Relaxed surfaces of CuLi3Ga4S8 (P-4)

Miller indices refer to the conventional cell with roughly a = 5.5 Å, c = 10.2 Å. A slab's termination, or an adsorbate's site, needn't be the most stable one. Unless it was free, the lattice is the bulk crystal's, which may come from another functional.

A (110) slab (3 Cu, 12 Ga, 9 Li and 24 S atoms), relaxed in r2SCAN with the first 16 atoms held:
48
Lattice="7.7436 0 0 0 10.4105 0 0 0 23.9595" pbc="T T F"
S 3.941 6.516 10.942
S 0.073 1.259 10.989
S 3.799 1.259 11.028
Ga 1.936 2.585 11.009
Li 5.808 2.574 11.009
Li 1.936 7.837 11.009
Ga 5.808 7.825 11.009
S 7.675 6.516 11.076
Cu 0 0 12.945
Ga 3.872 0 12.945
S 1.869 3.894 12.876
Ga 0 5.205 12.945
Li 3.872 5.205 12.945
S 5.788 9.151 12.872
S 5.875 3.894 13.014
S 1.956 9.151 13.018
S 3.799 1.139 6.888
S 0.033 6.545 6.854
S 7.562 1.196 7.19
S 3.769 6.439 7.164
Li 5.815 7.78 7.228
Li 1.892 2.462 7.283
Ga 1.817 7.453 7.561
Ga 5.557 2.077 7.663
Li 7.706 5.28 8.909
Cu 3.946 0.166 8.952
S 5.742 3.889 8.976
S 1.997 9.184 8.991
Ga 3.87 5.194 9.064
Ga 0.037 10.381 9.084
S 1.973 3.925 9.159
S 5.834 9.173 9.17
S 3.913 1.322 14.808
S 0.065 6.536 14.806
S 7.706 1.31 14.853
Ga 5.815 2.595 14.897
Ga 1.956 7.806 14.889
S 3.844 6.517 14.975
Li 5.805 7.887 15.008
Li 1.906 2.68 15.052
Ga 7.633 10.047 16.349
Cu 3.976 10.059 16.316
Ga 3.717 4.797 16.423
Li 0.028 5.124 16.731
S 5.702 3.831 16.797
S 1.919 9.114 16.762
S 1.954 3.87 17.146
S 5.83 9.127 17.093

A (101) slab (3 Cu, 12 Ga, 9 Li and 24 S atoms), relaxed in r2SCAN with the first 16 atoms held:
48
Lattice="5.4756 0 0 0 11.7627 0 0 0 27.9953" pbc="T T F"
Li 2.738 3.332 11.916
Cu 0 9.214 11.916
S 1.273 1.535 12.516
S 4.041 7.479 12.508
Li 0 5.662 13.141
Li 2.738 11.492 13.114
S 4.105 3.811 13.823
S 1.331 9.661 13.772
Ga 0 2.058 14.339
Ga 2.738 7.939 14.339
S 4.203 0.26 14.942
S 1.434 6.17 14.998
Ga 0 10.227 15.543
Ga 2.738 4.377 15.559
S 1.37 2.626 16.076
S 4.144 8.447 16.079
Li 2.752 5.594 7.311
S 1.045 4.124 7.45
S 3.751 9.924 7.476
Cu 5.361 11.191 7.977
Li 2.533 2.498 8.295
Li 5.23 8.371 8.496
S 1.424 0.488 9.001
S 4.122 6.359 9.002
Ga 0.096 4.576 9.39
Ga 2.817 10.428 9.453
S 4.201 2.815 10.044
S 1.438 8.709 10.153
Ga 5.444 1.033 10.719
Ga 2.72 6.898 10.729
S 1.356 5.156 11.227
S 4.15 10.988 11.251
Li 2.753 0.774 16.735
Cu 0.004 6.672 16.779
S 4.041 4.93 17.341
S 1.258 10.759 17.366
Li 0.034 3.184 18.034
Li 2.779 9.048 18.018
S 1.43 7.114 18.543
S 4.181 1.255 18.639
Ga 2.771 5.308 19.229
Ga 0.025 11.19 19.262
Ga 5.154 7.523 19.841
Ga 2.429 1.64 19.937
S 1.45 3.615 19.959
S 4.176 9.493 19.959
S 1.388 0.019 20.95
S 4.122 5.925 20.905

A (102) slab (3 Cu, 12 Ga, 9 Li and 24 S atoms), relaxed in r2SCAN with the first 16 atoms held:
48
Lattice="5.4756 0 0 0 15.1098 0 0 0 23.704" pbc="T T F"
S 1.37 14.709 10.843
Ga 2.738 1.423 10.914
Ga 2.738 5.188 10.902
S 1.331 7.001 10.916
Li 2.738 8.946 10.881
S 1.273 10.849 10.894
Li 2.738 12.743 10.902
S 1.434 3.301 10.958
S 4.144 5.111 12.713
S 4.041 1.372 12.792
Cu 0 3.204 12.788
Ga 0 6.97 12.775
S 4.203 8.863 12.782
Ga 0 10.759 12.788
Li 0 14.557 12.809
S 4.105 12.585 12.861
S 1.331 3.598 6.83
S 1.361 7.259 7.018
S 1.076 14.831 6.958
Li 2.503 1.549 7.234
S 1.309 10.921 7.156
Li 2.542 13.062 7.244
Ga 2.339 5.299 7.564
Ga 2.397 9.096 7.699
Li 0.056 3.335 8.862
Ga 0.092 14.779 8.902
S 4.051 5.367 9.018
Cu 0.071 7.161 8.963
S 4.205 9.06 8.971
Ga 5.455 11.061 9.024
S 4.176 12.88 8.999
S 4.088 1.454 9.085
S 1.436 3.065 14.607
S 1.308 6.874 14.645
S 1.374 10.731 14.618
Ga 2.726 1.112 14.657
Li 2.772 5.015 14.74
S 1.422 14.407 14.704
Ga 2.824 12.524 14.794
Li 2.826 8.857 14.852
Ga 5.157 3.062 15.932
Cu 5.103 14.356 16.03
Ga 5.134 6.896 16.162
S 4.082 1.221 16.507
Li 5.284 10.661 16.479
S 4.233 4.91 16.732
S 3.94 12.584 16.685
S 4.105 8.592 16.89

A (100) slab (2 Cu, 8 Ga, 6 Li and 16 S atoms), relaxed in r2SCAN with the first 12 atoms held:
32
Lattice="5.4756 0 0 0 10.4105 0 0 0 25.0521" pbc="T T F"
Ga 2.738 0 11.139
Ga 0 2.585 11.139
Li 2.738 5.205 11.139
Li 0 7.837 11.139
S 4.144 1.259 12.442
S 1.273 3.894 12.507
S 1.434 9.151 12.546
S 4.105 6.516 12.604
Cu 0 0 13.877
Li 2.738 2.574 13.877
Ga 0 5.205 13.877
Ga 2.738 7.825 13.877
S 1.4 9.253 6.985
S 3.994 6.441 7.069
Li 2.83 0.397 7.957
Ga 2.556 7.802 8.152
Ga 5.052 5.544 8.741
Cu 0.307 9.974 8.787
S 4.149 3.742 9.673
S 1.354 6.48 9.68
S 3.935 9.127 9.666
S 1.372 1.282 9.839
S 1.362 6.505 15.17
S 4.133 9.01 15.236
S 1.313 1.251 15.301
S 4.303 3.897 15.316
Ga 3.141 0.343 16.194
Li 2.426 4.716 16.374
Ga 0.13 2.578 16.893
Li 5.39 5.624 17.029
S 4.123 1.224 17.912
S 1.154 4.033 18.138
